Relaxed point defects in La4Bi2O9 (P1)

Each is one defect in a periodic cell, named by the atoms that it adds and removes. Nearby atoms may have rearranged, and its site needn't be the most stable one. Unless it was free, the lattice is the bulk crystal's, which may come from another functional.

One interstitial O atom (Bi8La16O37), relaxed in r2SCAN:
61
Lattice="5.2116 -2.9928 8.7856 -6.417 -2.8743 8.8756 0.3817 -11.6773 0.1182" pbc="T T T"
O -0.846 -7.358 1.59
O -0.934 -10.326 1.888
O -0.895 -4.48 1.896
La 0.494 -8.916 3.142
La 0.101 -2.855 3.233
O -0.773 -7.13 4.396
O -0.83 -12.823 4.509
O 0.996 -9.956 5.15
O 0.785 -4.031 5.067
La -0.156 -5.882 6.348
La -0.074 -11.669 6.482
Bi 2.359 -3.086 6.545
Bi -3.576 -2.977 6.53
Bi 2.482 -8.956 6.626
Bi -3.339 -8.937 6.629
O -1.752 -4.474 7.372
O -1.672 -10.283 7.53
O 4.164 -10.317 7.499
O 4.003 -4.499 7.459
O 1.414 -13.205 7.638
O -4.429 -13.106 7.568
O -1.676 -7.339 7.608
O 4.314 -13.214 7.734
O 1.237 -7.368 7.656
O 4.132 -7.365 7.685
O -4.581 -7.314 7.652
O -1.558 -13.171 7.809
O 1.256 -4.355 7.898
O -4.559 -4.282 7.923
O -4.459 -10.17 8
O 1.382 -10.197 8.007
La -0.552 -2.968 8.713
La -0.405 -8.763 8.868
La -2.994 -5.902 8.861
La -6.184 -8.703 8.967
La 2.772 -5.94 8.991
La -5.948 -14.506 9.084
La -2.97 -11.755 9.148
La 2.95 -11.799 9.061
O -1.755 -4.353 10.261
O 4.073 -4.444 10.37
O -1.488 -10.231 10.465
O -1.526 -7.326 10.583
O -4.221 -13.559 10.733
O -1.398 -13.296 10.816
O 1.374 -5.082 11.048
O -4.187 -10.544 11.112
O -4.382 -4.837 11.09
O 1.722 -10.994 11.184
Bi -2.73 -14.854 11.446
Bi 3.139 -15.041 11.739
Bi 3.137 -9.319 11.725
Bi -2.722 -9.081 11.756
La -0.59 -5.739 11.979
La -0.25 -11.661 12.118
O -1.779 -15.424 13.191
O -1.482 -9.944 13.286
O 0.362 -12.891 13.948
O -0.045 -6.792 13.933
La -0.735 -14.585 15.266
La -0.864 -8.748 15.272

One interstitial O atom (Bi8La16O37, charge -1, atomic moments summing to 0.9 μB), relaxed in r2SCAN:
61
Lattice="5.2116 -2.9928 8.7856 -6.417 -2.8743 8.8756 0.3817 -11.6773 0.1182" pbc="T T T"
O -0.829 -7.373 1.593
O -0.98 -10.333 1.895
O -0.899 -4.494 1.889
La 0.53 -8.956 3.105
La 0.124 -2.866 3.21
O -0.747 -7.141 4.409
O -0.792 -12.818 4.499
O 1.041 -9.985 5.123
O 0.789 -4.04 5.071
La -0.18 -5.864 6.368
La -0.076 -11.671 6.486
Bi -3.57 -2.999 6.502
Bi -3.35 -8.924 6.643
Bi 2.478 -8.949 6.629
Bi 2.343 -3.082 6.563
O -1.774 -4.457 7.388
O 3.981 -4.508 7.431
O -4.424 -13.12 7.518
O -1.663 -10.266 7.508
O 4.149 -10.312 7.487
O -1.7 -7.316 7.624
O 1.401 -13.189 7.666
O 1.221 -7.353 7.658
O 4.121 -7.369 7.688
O -4.597 -7.307 7.675
O -1.566 -13.163 7.775
O 4.309 -13.211 7.752
O -4.578 -4.28 7.898
O 1.237 -4.34 7.921
O -4.448 -10.164 8.019
O 1.37 -10.182 8.005
La -0.598 -2.939 8.76
La -0.434 -8.747 8.865
La -3.027 -5.858 8.919
La -6.187 -8.708 8.963
La 2.765 -5.932 8.986
La -5.93 -14.502 9.087
La 2.943 -11.795 9.063
La -2.967 -11.79 9.175
O -1.785 -4.319 10.295
O 4.076 -4.444 10.364
O -1.5 -10.205 10.47
O -4.288 -13.454 10.591
O -1.558 -7.315 10.576
O -1.341 -13.234 10.755
O 1.395 -5.093 11.038
O -4.407 -4.901 11.035
O -4.192 -10.504 11.126
O 1.729 -10.975 11.175
Bi -2.752 -14.832 11.583
Bi 3.14 -15.053 11.747
Bi 3.164 -9.33 11.738
Bi -2.726 -9.059 11.772
La -0.591 -5.729 11.984
La -0.252 -11.659 12.096
O -1.544 -15.634 13.253
O -1.505 -9.966 13.296
O 0.008 -6.878 13.895
O 0.354 -12.873 13.955
La -0.72 -14.606 15.261
La -0.864 -8.755 15.266
